Relaxed structures: Fm-3m Mg2Si(110) on Fm-3m NaI(110)

3 cells of Mg2Si(110) on 3 of NaI(110), with [1-1-2] along [1-1-2]; the film is strained by +0.9% and +0.9% in the plane and −0.4% along its normal. The learned potential PET-MAD placed the film on the substrate, for up to three pairs of terminations. DFT then relaxed up to 6 Å on each side of the interface, with the rest of the substrate held and the rest of the film rigid, and the same atoms of each slab alone.

The interface (24 I, 60 Mg, 24 Na and 30 Si atoms), relaxed in r2SCAN+rVV10:
138
Lattice="4.512 6.3809 0 -9.0239 6.3809 0 0 0 53.76" pbc="T T F"
I -6.766 6.383 7.41
I -2.254 6.383 7.41
I 2.258 6.383 7.41
Na -2.259 3.196 7.669
Na 2.253 3.196 7.669
Na -2.259 9.577 7.669
Na -9.019 6.384 9.601
Na -4.507 6.384 9.601
Na 0.005 6.384 9.601
I -4.513 3.192 9.732
I -0.001 3.192 9.732
I -4.513 9.573 9.732
Na -2.256 3.19 11.952
Na 2.256 3.19 11.952
I -6.768 6.381 11.952
I -2.256 6.381 11.952
I 2.256 6.381 11.952
Na -2.256 9.571 11.952
Na 0 0 14.208
I -4.512 3.19 14.208
I 0 3.19 14.208
Na -4.512 6.381 14.208
Na 0 6.381 14.208
I -4.512 9.571 14.208
Na -2.256 3.19 16.464
Na 2.256 3.19 16.464
I -6.768 6.381 16.464
I -2.256 6.381 16.464
I 2.256 6.381 16.464
Na -2.256 9.571 16.464
I -4.502 9.568 18.643
Na -0.029 6.339 18.738
Na -4.551 6.354 18.727
I 0.042 3.144 18.78
Na -8.95 6.336 18.819
I 0.021 9.512 18.764
I -2.351 6.217 20.871
Na -6.687 9.504 20.936
Na -2.238 9.455 20.883
Na -2.156 3.176 21.031
I 2.243 6.445 21.026
I -6.651 6.361 21.136
I -4.411 9.824 22.915
Na 4.409 6.329 23.47
Na -4.294 6.843 23.478
I 0.277 2.915 23.669
Na 1.025 5.792 23.753
I -1.127 7.792 24.19
Si 2.776 5.988 26.2
Mg -1.114 2.301 26.315
Mg 2.091 3.304 26.326
Si -3.215 3.944 26.344
Mg -2.538 6.526 26.422
Si -4.817 8.031 26.381
Mg -4.144 10.618 26.402
Mg -5.348 5.463 26.548
Mg 0.61 7.741 26.452
Si 0.495 2.796 28.469
Mg 1.277 5.453 28.486
Mg 4.242 6.517 28.473
Si -2.546 11.259 28.511
Mg -4.718 3.339 28.585
Mg -1.754 4.417 28.553
Si -0.961 7.07 28.556
Mg -6.285 7.567 28.574
Mg -3.276 8.589 28.578
Mg -1.001 2.255 30.75
Mg 2.012 3.328 30.755
Si -3.242 3.861 30.809
Mg -5.495 5.441 30.784
Si 2.767 5.979 30.757
Mg -2.491 6.511 30.788
Mg 0.527 7.574 30.78
Si -4.767 8.094 30.802
Mg -4.029 10.76 30.771
Si 0.508 2.786 33.003
Mg -1.747 4.381 33.003
Mg 1.261 5.445 33.003
Mg 4.269 6.508 33.003
Si -0.995 7.04 33.003
Mg -6.259 7.572 33.003
Mg -3.252 8.635 33.003
Mg -0.243 9.699 33.003
Si -2.499 11.294 33.003
Mg -0.995 2.254 35.23
Mg 2.013 3.318 35.23
Si -3.252 3.849 35.23
Mg -5.508 5.445 35.23
Si 2.764 5.976 35.23
Mg -2.5 6.508 35.23
Mg 0.508 7.572 35.23
Si -4.756 8.103 35.23
Mg -4.004 10.762 35.23
Si 0.508 2.786 37.457
Mg -1.747 4.381 37.457
Mg 1.261 5.445 37.457
Mg 4.269 6.508 37.457
Si -0.995 7.04 37.457
Mg -6.259 7.572 37.457
Mg -3.252 8.635 37.457
Mg -0.243 9.699 37.457
Si -2.499 11.294 37.457
Mg -0.995 2.254 39.684
Mg 2.013 3.318 39.684
Si -3.252 3.849 39.684
Mg -5.508 5.445 39.684
Si 2.764 5.976 39.684
Mg -2.5 6.508 39.684
Mg 0.508 7.572 39.684
Si -4.756 8.103 39.684
Mg -4.004 10.762 39.684
Si 0.508 2.786 41.911
Mg -1.747 4.381 41.911
Mg 1.261 5.445 41.911
Mg 4.269 6.508 41.911
Si -0.995 7.04 41.911
Mg -6.259 7.572 41.911
Mg -3.252 8.635 41.911
Mg -0.243 9.699 41.911
Si -2.499 11.294 41.911
Mg -0.977 2.259 44.151
Mg 1.99 3.308 44.152
Si -3.251 3.849 44.179
Mg -5.53 5.435 44.152
Si 2.765 5.976 44.179
Mg -2.481 6.513 44.151
Mg 0.486 7.562 44.152
Si -4.755 8.103 44.179
Mg -3.984 10.767 44.151
Mg -0.114 0.169 46.256
Mg -1.618 4.422 46.256
Mg 1.127 5.394 46.256
Mg -6.393 7.521 46.256
Mg -3.122 8.676 46.256
Mg -0.377 9.648 46.256
Si 0.506 2.779 46.373
Si -0.998 7.033 46.373
Si -2.502 11.287 46.373

The strained slab of Fm-3m Mg2Si(110) alone (60 Mg and 30 Si atoms), relaxed in r2SCAN+rVV10:
90
Lattice="4.512 6.3809 0 -9.0239 6.3809 0 0 0 33.6" pbc="T T F"
Si -3.185 3.804 6.764
Si 2.83 5.931 6.764
Si -4.69 8.058 6.764
Mg -1.065 2.162 6.876
Mg 2.214 3.319 6.876
Mg -5.306 5.446 6.877
Mg -2.569 6.416 6.876
Mg 0.71 7.573 6.876
Mg -4.073 10.669 6.876
Si 0.574 2.741 8.953
Mg -1.704 4.328 8.996
Mg 1.348 5.408 8.996
Mg 4.312 6.455 8.996
Si -0.93 6.995 8.953
Mg -6.172 7.535 8.996
Mg -3.208 8.582 8.996
Mg -0.156 9.662 8.996
Si -2.434 11.249 8.953
Mg -0.942 2.209 11.223
Mg 2.091 3.276 11.223
Si -3.186 3.806 11.243
Mg -5.429 5.403 11.223
Si 2.83 5.933 11.243
Mg -2.446 6.463 11.223
Mg 0.586 7.529 11.223
Si -4.69 8.059 11.243
Mg -3.95 10.716 11.223
Si 0.574 2.744 13.448
Mg -1.682 4.339 13.448
Mg 1.326 5.402 13.448
Mg 4.334 6.466 13.448
Si -0.93 6.998 13.448
Mg -6.194 7.529 13.448
Mg -3.186 8.593 13.448
Mg -0.178 9.656 13.448
Si -2.434 11.252 13.448
Mg -0.93 2.212 15.675
Mg 2.078 3.275 15.675
Si -3.186 3.807 15.675
Mg -5.442 5.402 15.675
Si 2.83 5.934 15.675
Mg -2.434 6.466 15.675
Mg 0.574 7.529 15.675
Si -4.69 8.061 15.675
Mg -3.938 10.72 15.675
Si 0.574 2.744 17.903
Mg -1.682 4.339 17.903
Mg 1.326 5.402 17.903
Mg 4.334 6.466 17.903
Si -0.93 6.998 17.903
Mg -6.194 7.529 17.903
Mg -3.186 8.593 17.903
Mg -0.178 9.656 17.903
Si -2.434 11.252 17.903
Mg -0.93 2.212 20.13
Mg 2.078 3.275 20.13
Si -3.186 3.807 20.13
Mg -5.442 5.402 20.13
Si 2.83 5.934 20.13
Mg -2.434 6.466 20.13
Mg 0.574 7.529 20.13
Si -4.69 8.061 20.13
Mg -3.938 10.72 20.13
Si 0.574 2.744 22.357
Mg -1.682 4.339 22.357
Mg 1.326 5.402 22.357
Mg 4.334 6.466 22.357
Si -0.93 6.998 22.357
Mg -6.194 7.529 22.357
Mg -3.186 8.593 22.357
Mg -0.178 9.656 22.357
Si -2.434 11.252 22.357
Mg -0.911 2.217 24.597
Mg 2.055 3.266 24.598
Si -3.186 3.807 24.625
Mg -5.465 5.393 24.598
Si 2.83 5.934 24.625
Mg -2.415 6.471 24.597
Mg 0.551 7.52 24.598
Si -4.69 8.061 24.625
Mg -3.919 10.725 24.597
Mg -0.049 0.126 26.702
Mg -1.553 4.38 26.702
Mg 1.192 5.352 26.702
Mg -6.328 7.479 26.702
Mg -3.057 8.634 26.702
Mg -0.312 9.606 26.702
Si 0.571 2.737 26.819
Si -0.933 6.991 26.819
Si -2.437 11.245 26.819
